Relaxed surfaces of CsCu3O4 (Cmmm)

Miller indices refer to the conventional cell with roughly a = 10.8 Å, b = 5.4 Å, c = 4.5 Å. A slab's termination, or an adsorbate's site, needn't be the most stable one. Unless it was free, the lattice is the bulk crystal's, which may come from another functional.

A (001) slab (6 Cs, 18 Cu and 24 O atoms), relaxed in r2SCAN:
48
Lattice="5.455 0 0 0 10.7635 0 0 0 31.2508" pbc="T T F"
Cs 0 5.382 8.394
O 1.471 3.933 10.488
O 3.984 3.933 10.488
O 1.471 6.83 10.488
O 3.984 6.83 10.488
Cu 2.728 2.541 10.6
Cu 2.728 5.382 10.578
Cu 2.728 8.223 10.6
Cu 0 0 10.719
Cu 0 2.796 10.697
Cu 0 7.967 10.697
O 1.246 1.441 10.828
O 4.209 1.441 10.828
O 1.246 9.323 10.828
O 4.209 9.323 10.828
Cs 0 5.382 13.149
Cs 2.728 0 13.16
Cu 0 0 15.625
O 1.25 1.44 15.625
O 4.205 1.44 15.625
Cu 2.728 2.57 15.625
Cu 0 2.809 15.625
O 1.473 3.947 15.625
O 3.982 3.947 15.625
Cu 2.728 5.382 15.625
O 1.473 6.816 15.625
O 3.982 6.816 15.625
Cu 0 7.954 15.625
Cu 2.728 8.193 15.625
O 1.25 9.324 15.625
O 4.205 9.324 15.625
Cs 2.728 0 18.091
Cs 0 5.382 18.102
O 1.246 1.441 20.423
O 4.209 1.441 20.423
O 1.246 9.323 20.423
O 4.209 9.323 20.423
Cu 0 0 20.532
Cu 0 2.796 20.553
Cu 0 7.967 20.553
Cu 2.728 2.541 20.651
Cu 2.728 5.382 20.673
Cu 2.728 8.223 20.651
O 1.471 3.933 20.763
O 3.984 3.933 20.763
O 1.471 6.83 20.763
O 3.984 6.83 20.763
Cs 0 5.382 22.857

A (001) slab (6 Cs, 18 Cu and 24 O atoms), relaxed in r2SCAN with the first 16 atoms held:
48
Lattice="5.455 0 0 0 10.7635 0 0 0 28.7723" pbc="T T F"
Cs 2.728 0 13.147
Cs 0 5.382 13.147
Cu 0 0 15.625
O 1.251 1.437 15.625
O 4.204 1.437 15.625
Cu 2.728 2.57 15.625
Cu 0 2.812 15.625
O 1.476 3.945 15.625
O 3.979 3.945 15.625
Cu 2.728 5.382 15.625
O 1.476 6.819 15.625
O 3.979 6.819 15.625
Cu 0 7.952 15.625
Cu 2.728 8.194 15.625
O 1.251 9.327 15.625
O 4.204 9.327 15.625
Cs 2.728 0 8.542
Cs 0 5.382 8.542
O 1.281 1.412 10.595
O 4.174 1.412 10.595
Cu 2.728 2.604 10.643
Cu 0 2.778 10.643
O 1.446 3.97 10.595
O 4.009 3.97 10.595
O 1.446 6.793 10.595
O 4.009 6.793 10.595
Cu 0 7.986 10.643
Cu 2.728 8.159 10.643
O 1.281 9.352 10.595
O 4.174 9.352 10.595
Cu 0 0 10.679
Cu 2.728 5.382 10.679
Cs 2.728 0 18.146
Cs 0 5.382 18.146
O 1.232 1.461 20.516
O 4.223 1.461 20.516
O 1.496 3.921 20.516
O 3.959 3.921 20.516
O 1.496 6.842 20.516
O 3.959 6.842 20.516
O 1.232 9.303 20.516
O 4.223 9.303 20.516
Cu 2.728 2.554 20.593
Cu 0 2.828 20.593
Cu 0 7.935 20.593
Cu 2.728 8.21 20.593
Cu 0 0 20.659
Cu 2.728 5.382 20.659
